Relaxed structures from a DFT study of an ordered alloy with Ga on 1 of 8 Al sites in AlN (P63mc); wurtzite structure, neutral Al7GaN8 cell of symmetry P3m1, in tension along [0001]

They can include metastable forms, forms that only their symmetry keeps from distorting, and reference structures, such as a clean host or a free molecule. Many lattices were held, and may come from another functional.

The crystal with its guest (Al7GaN8), relaxed in r2SCAN with its tensile strain held at 1% and its other strains free:
{"group": "P3m1", "cell": {"a": 6.217, "c": 5.058}, "sites": [["Al", "1b", "1/3", "2/3", 0.5015], ["Al", "3d", 0.0004, 0.5002, 0.0008], ["Al", "3d", 0.3351, 0.1676, 0.5009], ["Ga", "1a", 0, 0, 0.9999], ["N", "1a", 0, 0, 0.6104], ["N", "1b", "1/3", "2/3", 0.1225], ["N", "3d", 0.0004, 0.5002, 0.6234], ["N", "3d", 0.3412, 0.1706, 0.1248]]}

The crystal with its guest (Al7GaN8), relaxed in r2SCAN with its tensile strain held at 2.5% and its other strains free:
{"group": "P3m1", "cell": {"a": 6.202, "c": 5.133}, "sites": [["Al", "1b", "1/3", "2/3", 0.5004], ["Al", "3d", 0.0004, 0.5002, 0.9997], ["Al", "3d", 0.3352, 0.1676, 0.4996], ["Ga", "1a", 0, 0, 0.9981], ["N", "1a", 0, 0, 0.6114], ["N", "1b", "1/3", "2/3", 0.1239], ["N", "3d", 0.0003, 0.5001, 0.6247], ["N", "3d", 0.3412, 0.1706, 0.1261]]}

The crystal with its guest (Al7GaN8), relaxed in r2SCAN with its tensile strain held at 5% and its other strains free:
{"group": "P3m1", "cell": {"a": 6.181, "c": 5.258}, "sites": [["Al", "1a", 0, 0, 0.4989], ["Al", "3d", 0.0018, 0.5009, 0.4981], ["Al", "3d", 0.1665, 0.333, 0.9982], ["Ga", "1c", "2/3", "1/3", 0.9967], ["N", "1a", 0, 0, 0.125], ["N", "1c", "2/3", "1/3", 0.6131], ["N", "3d", 0.0078, 0.5039, 0.1278], ["N", "3d", 0.1666, 0.3331, 0.626]]}

The crystal with its guest (Al7GaN8), relaxed in r2SCAN with its tensile strain held at 7.5% and its other strains free:
{"group": "P3m1", "cell": {"a": 6.165, "c": 5.383}, "sites": [["Al", "1a", 0, 0, 0.4989], ["Al", "3d", 0.0018, 0.5009, 0.497], ["Al", "3d", 0.1665, 0.3329, 0.9976], ["Ga", "1c", "2/3", "1/3", 0.9953], ["N", "1a", 0, 0, 0.1261], ["N", "1c", "2/3", "1/3", 0.6131], ["N", "3d", 0.0077, 0.5039, 0.1286], ["N", "3d", 0.1667, 0.3334, 0.627]]}

The crystal with its guest (Al7GaN8), relaxed in r2SCAN with its tensile strain held at 10% and its other strains free:
{"group": "P3m1", "cell": {"a": 6.154, "c": 5.508}, "sites": [["Al", "1c", "2/3", "1/3", 0.4989], ["Al", "3d", 0.1657, 0.3314, 0.497], ["Al", "3d", 0.3336, 0.1668, 0.9977], ["Ga", "1b", "1/3", "2/3", 0.9956], ["N", "1b", "1/3", "2/3", 0.6135], ["N", "1c", "2/3", "1/3", 0.1252], ["N", "3d", 0.1628, 0.3256, 0.1288], ["N", "3d", 0.3334, 0.1667, 0.6268]]}

The crystal with its guest (Al7GaN8), relaxed in r2SCAN with its tensile strain held at 12.5% and its other strains free:
{"group": "P3m1", "cell": {"a": 6.148, "c": 5.634}, "sites": [["Al", "1a", 0, 0, 0.5008], ["Al", "3d", 0.0017, 0.5009, 0.4979], ["Al", "3d", 0.1666, 0.3331, 0.999], ["Ga", "1c", "2/3", "1/3", 0.9973], ["N", "1a", 0, 0, 0.1232], ["N", "1c", "2/3", "1/3", 0.6116], ["N", "3d", 0.0078, 0.5039, 0.1279], ["N", "3d", 0.1667, 0.3335, 0.6256]]}

The crystal with its guest (Al7GaN8), relaxed in r2SCAN with its tensile strain held at 17.5% and its other strains free:
{"group": "P3m1", "cell": {"a": 6.158, "c": 5.884}, "sites": [["Al", "1c", "2/3", "1/3", 0.5142], ["Al", "3d", 0.166, 0.3319, 0.504], ["Al", "3d", 0.3336, 0.1668, 0.0051], ["Ga", "1b", "1/3", "2/3", 0.0132], ["N", "1b", "1/3", "2/3", 0.5996], ["N", "1c", "2/3", "1/3", 0.1107], ["N", "3d", 0.1622, 0.3244, 0.122], ["N", "3d", 0.3323, 0.1661, 0.6177]]}

The crystal with its guest (Al7GaN8), relaxed in r2SCAN with its tensile strain held at 16.25% and its other strains free:
{"group": "P3m1", "cell": {"a": 6.153, "c": 5.821}, "sites": [["Al", "1c", "2/3", "1/3", 0.4905], ["Al", "3d", 0.1659, 0.3318, 0.498], ["Al", "3d", 0.3336, 0.1668, 0.997], ["Ga", "1b", "1/3", "2/3", 0.9922], ["N", "1b", "1/3", "2/3", 0.3961], ["N", "1c", "2/3", "1/3", 0.8851], ["N", "3d", 0.1624, 0.3248, 0.8759], ["N", "3d", 0.3326, 0.1663, 0.3797]]}

The crystal with its guest (Al7GaN8), relaxed in r2SCAN with its tensile strain held at 15% and its other strains free:
{"group": "P3m1", "cell": {"a": 6.149, "c": 5.759}, "sites": [["Al", "1b", "1/3", "2/3", 0.5066], ["Al", "3d", 0.0002, 0.5001, 0.0011], ["Al", "3d", 0.3349, 0.1675, 0.5002], ["Ga", "1a", 0, 0, 0.0032], ["N", "1a", 0, 0, 0.6071], ["N", "1b", "1/3", "2/3", 0.1178], ["N", "3d", 0.3416, 0.1708, 0.1258], ["N", "3d", 0.5003, 0.0006, 0.6226]]}

The crystal with its guest (Al7GaN8), relaxed in PBEsol with its tensile strain held at 1% and its other strains free:
{"group": "P3m1", "cell": {"a": 6.232, "c": 5.066}, "sites": [["Al", "1a", 0, 0, 0.5014], ["Al", "3d", 0.0017, 0.5008, 0.5011], ["Al", "3d", 0.1664, 0.3328, 0.0009], ["Ga", "1c", "2/3", "1/3", 0.9996], ["N", "1a", 0, 0, 0.1225], ["N", "1c", "2/3", "1/3", 0.6114], ["N", "3d", 0.0072, 0.5036, 0.1246], ["N", "3d", 0.1665, 0.3329, 0.6232]]}

The crystal with its guest (Al7GaN8), relaxed in PBEsol with its tensile strain held at 2.5% and its other strains free:
{"group": "P3m1", "cell": {"a": 6.215, "c": 5.141}, "sites": [["Al", "1c", "2/3", "1/3", 0.5001], ["Al", "3d", 0.1658, 0.3316, 0.4997], ["Al", "3d", 0.3338, 0.1669, 0.9996], ["Ga", "1b", "1/3", "2/3", 0.9979], ["N", "1b", "1/3", "2/3", 0.6126], ["N", "1c", "2/3", "1/3", 0.1238], ["N", "3d", 0.1631, 0.3262, 0.126], ["N", "3d", 0.3337, 0.1668, 0.6246]]}

The crystal with its guest (Al7GaN8), relaxed in PBEsol with its tensile strain held at 5% and its other strains free:
{"group": "P3m1", "cell": {"a": 6.192, "c": 5.267}, "sites": [["Al", "1a", 0, 0, 0.5016], ["Al", "3d", 0.0017, 0.5009, 0.5021], ["Al", "3d", 0.1665, 0.333, 0.002], ["Ga", "1c", "2/3", "1/3", 0.0042], ["N", "1a", 0, 0, 0.8748], ["N", "1c", "2/3", "1/3", 0.3856], ["N", "3d", 0.007, 0.5035, 0.8722], ["N", "3d", 0.1665, 0.333, 0.3736]]}

The crystal with its guest (Al7GaN8), relaxed in PBEsol with its tensile strain held at 7.5% and its other strains free:
{"group": "P3m1", "cell": {"a": 6.174, "c": 5.392}, "sites": [["Al", "1a", 0, 0, 0.4979], ["Al", "3d", 0.0017, 0.5009, 0.4969], ["Al", "3d", 0.1665, 0.333, 0.997], ["Ga", "1c", "2/3", "1/3", 0.995], ["N", "1a", 0, 0, 0.126], ["N", "1c", "2/3", "1/3", 0.6152], ["N", "3d", 0.0071, 0.5035, 0.1288], ["N", "3d", 0.1666, 0.3332, 0.6272]]}

The crystal with its guest (Al7GaN8), relaxed in PBEsol with its tensile strain held at 10% and its other strains free:
{"group": "P3m1", "cell": {"a": 6.161, "c": 5.518}, "sites": [["Al", "1a", 0, 0, 0.498], ["Al", "3d", 0.0018, 0.5009, 0.4965], ["Al", "3d", 0.1665, 0.333, 0.9968], ["Ga", "1c", "2/3", "1/3", 0.9947], ["N", "1a", 0, 0, 0.1261], ["N", "1c", "2/3", "1/3", 0.6151], ["N", "3d", 0.0071, 0.5035, 0.1292], ["N", "3d", 0.1666, 0.3333, 0.6275]]}

The crystal with its guest (Al7GaN8), relaxed in PBEsol with its tensile strain held at 12.5% and its other strains free:
{"group": "P3m1", "cell": {"a": 6.155, "c": 5.643}, "sites": [["Al", "1a", 0, 0, 0.4996], ["Al", "3d", 0.0017, 0.5009, 0.4972], ["Al", "3d", 0.1665, 0.333, 0.9978], ["Ga", "1c", "2/3", "1/3", 0.996], ["N", "1a", 0, 0, 0.1246], ["N", "1c", "2/3", "1/3", 0.6137], ["N", "3d", 0.0072, 0.5036, 0.1285], ["N", "3d", 0.1667, 0.3334, 0.6265]]}

The crystal with its guest (Al7GaN8), relaxed in PBEsol with its tensile strain held at 17.5% and its other strains free:
{"group": "P3m1", "cell": {"a": 6.164, "c": 5.894}, "sites": [["Al", "1a", 0, 0, 0.5108], ["Al", "3d", 0.0016, 0.5008, 0.5027], ["Al", "3d", 0.1665, 0.3329, 0.0038], ["Ga", "1c", "2/3", "1/3", 0.0093], ["N", "1a", 0, 0, 0.114], ["N", "1c", "2/3", "1/3", 0.603], ["N", "3d", 0.008, 0.504, 0.1228], ["N", "3d", 0.1671, 0.3342, 0.6197]]}

The crystal with its guest (Al7GaN8), relaxed in PBEsol with its tensile strain held at 15% and its other strains free:
{"group": "P3m1", "cell": {"a": 6.155, "c": 5.768}, "sites": [["Al", "1c", "2/3", "1/3", 0.5042], ["Al", "3d", 0.1658, 0.3316, 0.4991], ["Al", "3d", 0.3337, 0.1668, 0.9996], ["Ga", "1b", "1/3", "2/3", 0.001], ["N", "1b", "1/3", "2/3", 0.6103], ["N", "1c", "2/3", "1/3", 0.1201], ["N", "3d", 0.1629, 0.3258, 0.1266], ["N", "3d", 0.333, 0.1665, 0.6241]]}

The crystal with its guest (Al7GaN8), relaxed in RPBE with its tensile strain held at 1% and its other strains free:
{"group": "P3m1", "cell": {"a": 6.302, "c": 5.131}, "sites": [["Al", "1b", "1/3", "2/3", 0.5015], ["Al", "3d", 0.0004, 0.5002, 0.0008], ["Al", "3d", 0.3353, 0.1676, 0.5008], ["Ga", "1a", 0, 0, 0.9998], ["N", "1a", 0, 0, 0.6096], ["N", "1b", "1/3", "2/3", 0.1226], ["N", "3d", 0.0004, 0.5002, 0.6235], ["N", "3d", 0.3419, 0.171, 0.125]]}

The crystal with its guest (Al7GaN8), relaxed in RPBE with its tensile strain held at 2.5% and its other strains free:
{"group": "P3m1", "cell": {"a": 6.287, "c": 5.207}, "sites": [["Al", "1b", "1/3", "2/3", 0.5005], ["Al", "3d", 0.0004, 0.5002, 0.9997], ["Al", "3d", 0.3353, 0.1676, 0.4997], ["Ga", "1a", 0, 0, 0.9983], ["N", "1a", 0, 0, 0.6105], ["N", "1b", "1/3", "2/3", 0.1238], ["N", "3d", 0.0003, 0.5002, 0.6246], ["N", "3d", 0.3419, 0.171, 0.1263]]}

The crystal with its guest (Al7GaN8), relaxed in RPBE with its tensile strain held at 5% and its other strains free:
{"group": "P3m1", "cell": {"a": 6.266, "c": 5.334}, "sites": [["Al", "1a", 0, 0, 0.4996], ["Al", "3d", 0.0019, 0.501, 0.4982], ["Al", "3d", 0.1665, 0.3329, 0.9983], ["Ga", "1c", "2/3", "1/3", 0.9966], ["N", "1a", 0, 0, 0.1253], ["N", "1c", "2/3", "1/3", 0.6118], ["N", "3d", 0.0086, 0.5043, 0.1279], ["N", "3d", 0.1666, 0.3332, 0.6259]]}

The crystal with its guest (Al7GaN8), relaxed in RPBE with its tensile strain held at 7.5% and its other strains free:
{"group": "P3m1", "cell": {"a": 6.252, "c": 5.461}, "sites": [["Al", "1a", 0, 0, 0.4993], ["Al", "3d", 0.0021, 0.5011, 0.4973], ["Al", "3d", 0.1665, 0.333, 0.998], ["Ga", "1c", "2/3", "1/3", 0.9956], ["N", "1a", 0, 0, 0.1256], ["N", "1c", "2/3", "1/3", 0.6117], ["N", "3d", 0.0085, 0.5042, 0.1285], ["N", "3d", 0.1666, 0.3332, 0.6267]]}

The crystal with its guest (Al7GaN8), relaxed in RPBE with its tensile strain held at 10% and its other strains free:
{"group": "P3m1", "cell": {"a": 6.241, "c": 5.588}, "sites": [["Al", "1c", "2/3", "1/3", 0.4997], ["Al", "3d", 0.1657, 0.3313, 0.5026], ["Al", "3d", 0.3337, 0.1668, 0.0015], ["Ga", "1b", "1/3", "2/3", 0.0036], ["N", "1b", "1/3", "2/3", 0.389], ["N", "1c", "2/3", "1/3", 0.8752], ["N", "3d", 0.1624, 0.3248, 0.8717], ["N", "3d", 0.3332, 0.1666, 0.3737]]}

The crystal with its guest (Al7GaN8), relaxed in RPBE with its tensile strain held at 12.5% and its other strains free:
{"group": "P3m1", "cell": {"a": 6.237, "c": 5.715}, "sites": [["Al", "1a", 0, 0, 0.5022], ["Al", "3d", 0.0017, 0.5009, 0.4992], ["Al", "3d", 0.1666, 0.3333, 0.9998], ["Ga", "1c", "2/3", "1/3", 0], ["N", "1a", 0, 0, 0.1211], ["N", "1c", "2/3", "1/3", 0.6092], ["N", "3d", 0.0088, 0.5044, 0.1274], ["N", "3d", 0.1667, 0.3334, 0.6241]]}

The crystal with its guest (Al7GaN8), relaxed in RPBE with its tensile strain held at 15.62% and its other strains free:
{"group": "P3m1", "cell": {"a": 6.242, "c": 5.873}, "sites": [["Al", "1b", "1/3", "2/3", 0.4892], ["Al", "3d", 0.0002, 0.5001, 0.9962], ["Al", "3d", 0.3349, 0.1675, 0.4975], ["Ga", "1a", 0, 0, 0.9906], ["N", "1a", 0, 0, 0.3987], ["N", "1b", "1/3", "2/3", 0.8863], ["N", "3d", 0.3428, 0.1714, 0.8762], ["N", "3d", 0.5004, 0.0008, 0.3804]]}

The crystal with its guest (Al7GaN8), relaxed in RPBE with its tensile strain held at 15% and its other strains free:
{"group": "P3m1", "cell": {"a": 6.24, "c": 5.842}, "sites": [["Al", "1a", 0, 0, 0.4892], ["Al", "3d", 0.0017, 0.5009, 0.4992], ["Al", "3d", 0.1665, 0.3331, 0.9978], ["Ga", "1c", "2/3", "1/3", 0.9908], ["N", "1a", 0, 0, 0.8857], ["N", "1c", "2/3", "1/3", 0.3986], ["N", "3d", 0.0096, 0.5048, 0.8749], ["N", "3d", 0.1671, 0.3342, 0.3788]]}
